Relaxed structures from a DFT study of interstitial O in amorphous In-Ga oxide (In:Ga = 3:1)

They can include metastable forms and reference structures, such as a clean host or a free molecule. Learned potentials proposed many of the starting structures, and made any amorphous part.

A periodic cell (Ga18In54O109, charge -2), relaxed in HSE06:
181
Lattice="13.3473 0 0 0 13.3473 0 0 0 13.3473" pbc="T T T"
In 10.127 4.426 0.022
In 8.457 12.146 0.122
O 3.647 4.796 0.324
In 7.957 7.008 0.31
O 7.256 0.565 0.62
Ga 5.536 5.113 0.552
O 4.304 0.633 0.798
O 1.848 1.627 0.91
In 3.765 2.679 0.866
In 10.372 9.811 0.89
O 5.806 3.35 1.001
In 0.028 11.239 0.95
O 11.897 12.666 1.016
In 1.877 5.8 1.135
In 2.969 9.145 1.178
O 6.915 11.06 1.249
O 9.397 5.974 1.323
O 0.022 6.849 1.342
O 11.555 3.924 1.443
In 0.057 2.536 1.591
O 6.307 6.439 1.57
In 2.596 13.122 1.685
O 8.913 8.588 1.781
In 7.456 2.268 1.915
O 9.5 11.594 1.91
O 4.999 9.255 2.033
O 3.287 11.155 1.99
O 3.011 7.2 2.225
O 1.169 9.565 2.166
O 11.9 10.035 2.247
Ga 10.564 13.266 2.188
O 1.01 4.404 2.47
O 11.868 1.438 2.585
O 0.856 12.309 2.637
O 9.2 1.159 2.707
In 12.437 5.343 2.832
Ga 9.578 7.127 2.779
In 12.976 8.312 2.917
In 8.057 10.344 2.926
O 3.652 2.999 2.989
In 5.106 11.242 3.006
O 8.427 3.79 3.059
In 5.565 7.552 3.142
O 11.318 7.078 3.211
In 10.364 2.786 3.294
O 1.041 1.868 3.488
O 3.941 13.277 3.513
O 6.362 1.605 3.645
Ga 4.551 1.662 3.796
In 1.876 10.846 3.779
In 13.152 0.322 3.934
O 6.845 11.771 3.91
O 11.367 12.492 3.852
Ga 7.605 5.116 4.036
O 6.902 8.928 3.99
Ga 11.415 10.688 4.002
O 11.777 3.951 4.237
O 5.834 5.623 4.151
O 8.485 6.743 4.17
In 2.435 7.091 4.206
In 1.981 3.49 4.252
O 0.407 6.647 4.278
O 9.687 10.018 4.322
O 12.821 9.64 4.647
O 3.858 10.889 4.761
O 4.296 7.731 4.934
In 7.102 0.179 4.981
O 2.036 9.074 5.05
O 2.819 5.245 5.157
O 1.529 12.495 5.188
O 3.906 1.722 5.596
O 10.107 2.179 5.588
In 3.591 12.866 5.666
O 7.958 4.576 5.752
In 7.565 8.166 5.763
Ga 3.982 9.377 5.812
O 12.507 0.857 5.891
Ga 9.324 10.947 5.862
O 8.787 12.69 5.862
In 4.763 5.713 5.963
O 0.73 3.611 6.105
Ga 0.527 9.192 6.137
Ga 8.597 2.969 6.207
In 12.012 3.074 6.172
In 0.298 5.745 6.241
O 5.575 12.823 6.339
O 11.027 11.28 6.385
O 7.213 1.774 6.471
O 5.756 9.523 6.549
In 10.659 0.14 6.568
O 11.651 5.333 6.642
O 6.328 6.885 6.895
O 8.307 9.906 6.958
In 0.536 12.727 6.971
O 0.446 7.663 7.13
In 5.027 2.236 7.231
O 8.963 7.127 7.258
O 0.395 10.589 7.282
O 5.476 4.276 7.444
In 6.489 11.286 7.455
Ga 10.699 6.526 7.583
O 3.381 9.357 7.593
In 7.686 5.425 7.668
O 3.862 6.466 7.827
O 2.74 12.4 7.795
O 8.749 3.539 7.997
O 1.017 1.106 8.098
O 11.255 8.252 8.105
O 0.953 5.225 8.198
In 5.191 8.287 8.234
In 11.866 10.644 8.211
O 12.19 12.731 8.229
O 11.906 2.693 8.317
In 1.299 3.192 8.345
O 9.738 0.742 8.38
In 7.833 1.474 8.578
O 3.246 2.266 8.664
In 9.049 8.858 8.729
Ga 3.331 10.845 8.705
Ga 2.321 6.253 8.803
O 7.472 12.534 8.849
O 5.859 1.512 8.935
Ga 2.515 0.438 9.114
O 5.134 11.061 9.057
O 10.348 5.604 9.207
In 13.082 7.918 9.195
O 7.035 8.712 9.244
In 4.969 5.214 9.347
O 10.104 10.686 9.398
In 12.673 0.96 9.518
In 10.365 3.491 9.464
O 7.08 5.745 9.665
O 1.675 7.614 9.776
O 2.971 4.91 9.943
In 9.51 12.605 9.865
O 12.775 9.848 9.995
O 4.662 7.465 10.195
O 0.483 2.668 10.345
O 2.557 10.35 10.271
In 5.899 12.594 10.343
O 3.838 0.104 10.354
O 8.568 2.64 10.432
O 1.1 13.202 10.442
In 4.566 2.089 10.562
O 9.746 8.233 10.578
O 11.176 0.268 10.808
O 5.506 3.884 10.826
Ga 10.488 6.577 10.795
O 12.334 6.867 10.915
In 6.647 7.513 10.884
In 7.515 4.318 11.33
In 2.866 8.426 11.26
In 11.042 9.863 11.288
In 0.95 11.138 11.302
O 8.161 12.834 11.395
O 11.162 3.759 11.508
O 6.083 1.088 11.64
Ga 12.848 3.18 11.837
In 2.383 4.546 11.842
O 9.258 5.771 11.937
O 3.058 2.501 12.024
In 1.576 0.921 12.235
In 8.367 1.434 12.195
O 12.434 11.45 12.216
O 5.619 11.766 12.298
O 6.534 5.816 12.447
O 1.904 6.599 12.474
O 7.184 8.557 12.545
O 1.267 9.315 12.581
O 9.596 10.665 12.551
Ga 11.599 13.314 12.633
O 12.869 1.506 12.749
In 13.321 7.616 12.672
O 4.087 8.915 12.818
O 0.654 4.1 12.94
O 11.555 8.659 12.963
Ga 5.671 0.075 13.139
O 8.373 3.294 13.18
O 1.59 12.314 13.16
O 9.906 0.474 13.302
In 5.809 9.908 13.327
